Relaxed structures: F-43m TiCoSb(110) on F-43m CdS(110)

1 cell of TiCoSb(110) on 1 of CdS(110), with [1-10] along [1-10]; the film is strained by +0.4% and +0.4% in the plane and −0.2% along its normal. The learned potential PET-MAD placed the film on the substrate, for up to three pairs of terminations. DFT then relaxed up to 6 Å on each side of the interface, with the rest of the substrate held and the rest of the film rigid, and the same atoms of each slab alone.

The interface (11 Cd, 11 Co, 11 S, 11 Sb and 11 Ti atoms), relaxed in r2SCAN+rVV10:
55
Lattice="4.1451 0 0 0 5.862 0 0 0 57.6" pbc="T T F"
S 2.08 1.59 7.052
Cd 0.007 0.443 7.701
Cd 2.078 2.965 9.149
S 0.005 4.418 9.318
S 2.076 1.511 11.289
Cd 0.003 0.048 11.383
Cd 2.072 2.931 13.394
S 0 4.396 13.394
Cd 0 0 15.466
S 2.072 1.466 15.466
Cd 2.072 2.931 17.539
S 0 4.396 17.539
Cd 0 0 19.611
S 2.072 1.466 19.611
Cd 2.072 2.931 21.684
S 0 4.396 21.684
Cd 4.114 0.023 23.73
S 2.047 1.476 23.758
Cd 2.134 2.916 25.819
S 0.066 4.446 25.789
Cd 3.196 5.284 27.965
S 2.798 1.945 28.108
Ti 0.926 1.815 29.768
Co 3.072 3.284 29.892
Sb 1.014 4.767 29.901
Co 0.967 0.411 31.918
Sb 3.034 1.844 31.916
Ti 3.06 4.771 31.932
Ti 0.97 1.865 33.971
Co 3.048 3.33 33.965
Sb 0.977 4.795 33.978
Co 0.975 0.402 36.03
Sb 3.046 1.862 36.03
Ti 3.046 4.797 36.03
Ti 0.973 1.866 38.091
Co 3.047 3.333 38.091
Sb 0.974 4.793 38.09
Co 0.975 0.402 40.151
Sb 3.046 1.862 40.151
Ti 3.046 4.797 40.152
Ti 0.973 1.866 42.212
Co 3.047 3.333 42.212
Sb 0.974 4.793 42.212
Co 0.975 0.402 44.273
Sb 3.046 1.862 44.272
Ti 3.046 4.797 44.273
Ti 0.974 1.875 46.303
Co 3.046 3.344 46.289
Sb 0.973 4.804 46.341
Sb 3.044 1.87 48.328
Co 0.972 0.459 48.374
Ti 3.046 4.8 48.442
Co 3.046 3.413 50.249
Ti 0.971 1.95 50.29
Sb 0.972 4.906 50.59

The strained slab of F-43m TiCoSb(110) alone (11 Co, 11 Sb and 11 Ti atoms), relaxed in r2SCAN+rVV10:
33
Lattice="4.1451 0 0 0 5.862 0 0 0 34.56" pbc="T T F"
Sb 0.977 4.991 6.79
Ti 0.977 2.024 7.15
Co 3.049 3.435 7.177
Co 0.977 0.497 9.023
Ti 3.049 4.798 8.973
Sb 3.049 1.873 9.101
Ti 0.977 1.919 11.117
Co 3.049 3.371 11.12
Sb 0.977 4.843 11.08
Co 0.978 0.439 13.159
Sb 3.05 1.898 13.158
Ti 3.049 4.834 13.159
Ti 0.976 1.903 15.22
Co 3.051 3.37 15.22
Sb 0.977 4.83 15.219
Co 0.978 0.439 17.28
Sb 3.05 1.898 17.28
Ti 3.049 4.834 17.28
Ti 0.976 1.903 19.341
Co 3.051 3.37 19.341
Sb 0.977 4.83 19.34
Co 0.978 0.439 21.401
Sb 3.05 1.898 21.401
Ti 3.049 4.834 21.402
Ti 0.977 1.912 23.432
Co 3.05 3.381 23.418
Sb 0.976 4.841 23.47
Co 0.976 0.496 25.502
Sb 3.047 1.907 25.456
Ti 3.05 4.837 25.571
Ti 0.975 1.987 27.418
Co 3.049 3.45 27.378
Sb 0.975 4.942 27.719
